Relaxed surfaces of CsLaSrNi6P6 (P4/nmm)

Miller indices refer to the conventional cell with roughly a = 3.9 Å, c = 35.6 Å. A slab's termination, or an adsorbate's site, needn't be the most stable one. Unless it was free, the lattice is the bulk crystal's, which may come from another functional.

A (001) slab (4 Cs, 4 La, 24 Ni, 24 P and 4 Sr atoms), relaxed in r2SCAN with the first 46 atoms held:
60
Lattice="5.4963 0 0 0 5.4963 0 0 0 52.0795" pbc="T T F"
P 1.374 0 12.76
P 4.122 2.748 12.76
La 4.122 0 14.348
La 1.374 2.748 14.348
P 1.374 0 15.869
P 4.122 2.748 15.869
Ni 0 1.374 17
Ni 2.748 1.374 17
Ni 0 4.122 17
Ni 2.748 4.122 17
P 4.122 0 18.084
P 1.374 2.748 18.084
Sr 1.374 0 19.756
Sr 4.122 2.748 19.756
P 4.122 0 21.465
P 1.374 2.748 21.465
Ni 0 1.374 22.552
Ni 2.748 1.374 22.552
Ni 0 4.122 22.552
Ni 2.748 4.122 22.552
P 1.374 0 23.64
P 4.122 2.748 23.64
Sr 4.122 0 25.349
Sr 1.374 2.748 25.349
P 1.374 0 27.021
P 4.122 2.748 27.021
Ni 0 1.374 28.105
Ni 2.748 1.374 28.105
Ni 0 4.122 28.105
Ni 2.748 4.122 28.105
P 4.122 0 29.236
P 1.374 2.748 29.236
La 1.374 0 30.757
La 4.122 2.748 30.757
P 4.122 0 32.345
P 1.374 2.748 32.345
Ni 0 1.374 33.458
Ni 2.748 1.374 33.458
Ni 0 4.122 33.458
Ni 2.748 4.122 33.458
P 1.374 0 34.523
P 4.122 2.748 34.523
Cs 4.122 0 36.915
Cs 1.374 2.748 36.915
P 1.374 0 39.359
P 4.122 2.748 39.359
Cs 1.374 0 8.472
P 4.122 0 10.576
P 1.374 2.748 10.576
Ni 2.75 1.376 11.646
Ni 5.495 1.376 11.646
Ni 2.75 4.121 11.646
Ni 5.495 4.121 11.646
Ni 0.002 1.372 40.403
Ni 2.746 1.372 40.403
Ni 0.002 4.124 40.403
Ni 2.746 4.124 40.403
P 4.122 0 41.454
P 1.374 2.748 41.454
Cs 4.122 2.748 43.573

A (001) slab (2 Cs, 2 La, 12 Ni, 12 P and 2 Sr atoms), relaxed in r2SCAN with the first 22 atoms held:
30
Lattice="3.8865 0 0 0 3.8865 0 0 0 49.6356" pbc="T T F"
Cs 0.972 0.972 12.721
P 2.915 2.915 15.113
Ni 2.915 0.972 16.178
Ni 0.972 2.915 16.178
P 0.972 0.972 17.291
La 2.915 2.915 18.879
P 0.972 0.972 20.4
Ni 2.915 0.972 21.531
Ni 0.972 2.915 21.531
P 2.915 2.915 22.615
Sr 0.972 0.972 24.287
P 2.915 2.915 25.996
Ni 2.915 0.972 27.083
Ni 0.972 2.915 27.083
P 0.972 0.972 28.171
Sr 2.915 2.915 29.88
P 0.972 0.972 31.551
Ni 2.915 0.972 32.635
Ni 0.972 2.915 32.635
P 2.915 2.915 33.767
La 0.972 0.972 35.288
P 2.915 2.915 36.876
P 0.972 0.972 8.205
Ni 2.915 0.972 9.227
Ni 0.972 2.915 9.227
P 2.915 2.915 10.288
Ni 2.915 0.972 37.984
Ni 0.972 2.915 37.984
P 0.972 0.972 39.079
Cs 2.915 2.915 41.142
